Relaxed surfaces of Cu2CdSiS3Se (Pmn21)

Miller indices refer to the conventional cell with roughly a = 7.6 Å, b = 6.6 Å, c = 6.4 Å. A slab's termination, or an adsorbate's site, needn't be the most stable one. Unless it was free, the lattice is the bulk crystal's, which may come from another functional.

A (010) slab (4 Cd, 8 Cu, 12 S, 4 Se and 4 Si atoms), relaxed in r2SCAN:
32
Lattice="6.3571 0 0 0 7.7133 0 0 0 25.2783" pbc="T T F"
S 0.867 1.72 7.15
S 0.867 5.993 7.15
Se 4.228 0 7.826
Cu 2.937 1.964 7.865
Cu 2.937 5.749 7.865
Si 0.158 0 8.197
Cd 0.114 3.857 8.317
S 3.889 3.857 8.526
S 0.633 0 10.308
Cd 3.206 0 10.322
Si 3.302 3.857 10.6
Se 1.027 3.857 10.785
Cu 6.321 1.808 11.541
Cu 6.321 5.905 11.541
S 4.049 2.112 11.602
S 4.049 5.601 11.602
S 0.87 1.745 13.676
Cu 3.142 2.049 13.737
Cu 3.142 5.665 13.737
S 0.87 5.969 13.676
Se 4.206 0 14.494
Si 0.123 0 14.678
Cd 0.028 3.857 14.956
S 3.812 3.857 14.971
S 0.71 0 16.752
Cd 3.292 0 16.961
Si 3.337 3.857 17.082
Cu 6.116 1.893 17.414
Cu 6.116 5.821 17.414
Se 1.05 3.857 17.453
S 4.045 2.137 18.128
S 4.045 5.577 18.128

A (120) slab (8 Cd, 16 Cu, 24 S, 8 Se and 8 Si atoms), relaxed in r2SCAN:
64
Lattice="6.3571 0 0 0 16.7332 0 0 0 27.3941" pbc="T T F"
S 0.943 16.002 7.247
S 3.785 1.987 7.539
Cu 3 16.659 7.797
Cd 6.106 1.286 8.046
Se 4.256 14.762 8.478
S 0.901 12.853 8.617
Si 0.19 14.829 8.867
Cu 2.978 13.008 9.358
Si 3.314 2.76 9.486
Se 1.014 2.94 9.57
S 3.97 4.742 9.702
S 0.887 9.043 10.222
Cu 6.053 4.773 10.357
Cd 0.113 11.422 10.565
Cu 2.954 9.535 10.819
S 3.901 11.543 10.752
S 0.626 15.786 10.764
Cd 3.208 15.769 10.78
Cu 6.325 1.277 11.032
S 4.029 1.472 11.078
Cu 3.228 5.527 11.706
S 0.96 5.967 11.702
Se 4.238 7.762 11.654
Si 0.151 7.962 11.902
Si 3.314 12.392 12.645
Cu 6.339 14.644 12.635
Se 1.04 12.469 12.784
S 4.064 14.39 12.815
S 0.876 1.946 13.101
Cu 3.145 2.25 13.067
Cd 0.047 4.381 13.525
S 3.844 4.378 13.574
S 0.666 8.8 13.82
Cd 3.226 8.797 13.869
Cu 6.324 10.927 14.328
S 4.054 11.231 14.293
Se 4.219 0.709 14.61
S 0.885 15.521 14.579
Si 0.136 0.786 14.749
Cu 3.16 15.267 14.759
Si 3.33 5.216 15.492
Se 1.06 5.416 15.74
S 4.138 7.21 15.692
Cu 0.05 7.651 15.688
S 0.85 11.706 16.316
Cu 3.147 11.901 16.362
S 0.723 1.635 16.642
Cu 6.132 3.643 16.575
Cd 0.029 14.142 16.614
S 3.805 14.125 16.63
Cd 3.291 1.756 16.83
Cu 2.875 8.405 17.037
S 4.065 4.134 17.172
S 0.792 8.435 17.692
Se 4.193 10.237 17.824
Si 0.136 10.418 17.908
Cu 6.157 0.169 18.036
Si 3.368 15.082 18.527
S 4.08 0.325 18.777
Se 1.077 15.149 18.916
Cd 2.927 11.892 19.348
Cu 6.179 13.252 19.597
S 0.606 11.19 19.856
S 4.121 13.909 20.147

A (110) slab (6 Cd, 12 Cu, 18 S, 6 Se and 6 Si atoms), relaxed in r2SCAN:
48
Lattice="6.3571 0 0 0 10.0754 0 0 0 28.4244" pbc="T T F"
S 3.772 0.367 7.211
S 0.947 7.773 7.75
Cd 6.097 9.926 7.857
Cu 3.008 8.545 8.079
S 3.959 3.631 8.451
Si 3.314 1.673 8.851
Se 1.014 1.836 8.895
Cu 6.037 3.796 9.084
Se 4.25 7.044 9.42
Si 0.172 7.217 9.66
S 0.972 5.277 10.067
Cu 3.253 4.933 10.175
Cu 6.323 0.748 10.812
S 4.04 0.966 10.766
S 0.652 8.64 11.206
Cd 3.217 8.646 11.264
Cd 0.035 4.322 12.271
S 3.852 4.42 12.317
Cu 3.144 2.244 12.468
S 0.886 1.936 12.621
Cu 6.342 8.007 13.296
S 4.072 7.775 13.532
Si 3.312 5.796 13.877
Se 1.04 5.953 14.052
Se 4.218 1.17 14.373
Si 0.133 1.327 14.548
S 0.893 9.423 14.892
Cu 3.164 9.191 15.128
S 4.065 5.187 15.803
Cu 6.323 4.879 15.956
S 0.674 2.703 16.108
Cd 3.214 2.801 16.154
Cd 0.038 8.552 17.16
S 3.831 8.558 17.219
Cu 3.145 6.375 17.612
S 0.861 6.157 17.659
Cu 0.074 2.19 18.249
S 4.15 1.846 18.357
Si 3.351 9.981 18.764
Se 1.072 0.079 19.004
Cu 2.859 3.327 19.341
Se 4.192 5.287 19.529
Si 0.136 5.45 19.573
S 0.78 3.492 19.974
Cu 6.187 8.654 20.346
Cd 2.919 7.272 20.568
S 4.125 9.426 20.674
S 0.593 6.756 21.214

A (230) slab (12 Cd, 24 Cu, 36 S, 12 Se and 12 Si atoms), relaxed in r2SCAN with the first 50 atoms held:
96
Lattice="6.3571 0 0 0 26.5242 0 0 0 27.6652" pbc="T T F"
Cd 0.01 21.052 11.014
Cd 3.188 25.463 10.996
Cu 6.304 1.051 11.05
Cu 3.126 5.482 11.07
Si 3.284 12.239 11.065
S 0.863 18.626 11.069
S 3.818 21.12 11.135
Se 1.007 12.342 11.248
S 4.042 14.252 11.152
Se 4.186 17.547 12.647
S 0.863 15.637 12.743
Cu 3.126 2.314 12.845
S 0.64 8.769 12.76
S 4.042 11.263 12.826
Si 0.105 17.649 12.83
Cu 6.304 24.406 12.825
Cd 0.01 4.426 12.899
Cd 3.188 8.836 12.881
Cu 6.304 10.948 12.935
Si 3.284 22.137 12.95
S 0.863 1.999 12.954
S 3.818 4.493 13.02
Cu 3.126 15.38 12.955
S 4.042 24.149 13.037
Se 1.007 22.24 13.133
Se 4.186 0.92 14.532
S 0.64 18.666 14.645
S 0.863 25.535 14.629
Si 0.105 1.023 14.715
Cu 6.304 7.78 14.71
Cu 3.126 12.211 14.73
S 4.042 21.16 14.711
Si 3.284 5.51 14.835
S 0.863 11.897 14.839
Cd 0.01 14.323 14.784
Cd 3.188 18.734 14.766
Cu 6.304 20.846 14.82
Cu 3.126 25.277 14.84
S 4.042 7.522 14.922
S 3.818 14.391 14.905
Se 1.007 5.613 15.018
Se 4.186 10.817 16.417
S 0.64 2.039 16.53
S 0.863 8.908 16.514
S 4.042 4.534 16.596
Si 0.105 10.92 16.6
Cu 6.304 17.677 16.595
Cu 3.126 22.109 16.615
Cd 3.188 2.107 16.651
Cd 0.01 24.221 16.669
S 3.737 1.462 7.335
S 0.888 25.243 7.311
Cu 2.933 25.973 7.79
Cd 6.059 0.811 7.868
Se 4.193 24.219 8.766
S 0.821 22.258 8.944
Si 0.139 24.26 9.057
Si 3.275 2.423 9.197
S 3.894 4.423 9.172
S 0.881 8.646 9.162
S 3.735 11.341 9.176
Se 0.972 2.501 9.333
Cu 2.945 9.318 9.636
Cu 2.896 22.485 9.648
Cu 5.999 4.417 9.713
Cd 6.076 10.76 9.677
Se 4.192 7.638 10.722
S 4.017 1.354 10.941
S 0.896 5.758 10.918
Si 0.116 7.749 10.947
S 0.616 25.364 10.863
Cu 6.127 14.25 11.53
Cu 2.925 19.15 11.537
Cu 6.104 4.01 16.128
Cu 2.948 8.91 16.135
Si 3.294 15.411 16.718
S 4.075 17.401 16.747
S 0.839 21.806 16.725
S 3.794 24.32 16.803
Se 1.014 15.522 16.943
Cu 6.075 0.674 18.018
Cd 2.897 12.399 17.988
Cu 6.123 13.842 18.029
Cu 2.82 18.742 17.953
Se 4.151 20.659 18.332
S 0.556 11.818 18.489
S 4.06 14.514 18.503
S 0.715 18.737 18.493
Si 0.097 20.736 18.468
Si 3.318 25.424 18.608
S 3.999 0.901 18.722
Se 1.015 25.465 18.899
Cd 2.88 22.349 19.797
Cu 6.111 23.711 19.875
S 0.559 21.697 20.33
S 4.066 24.441 20.354
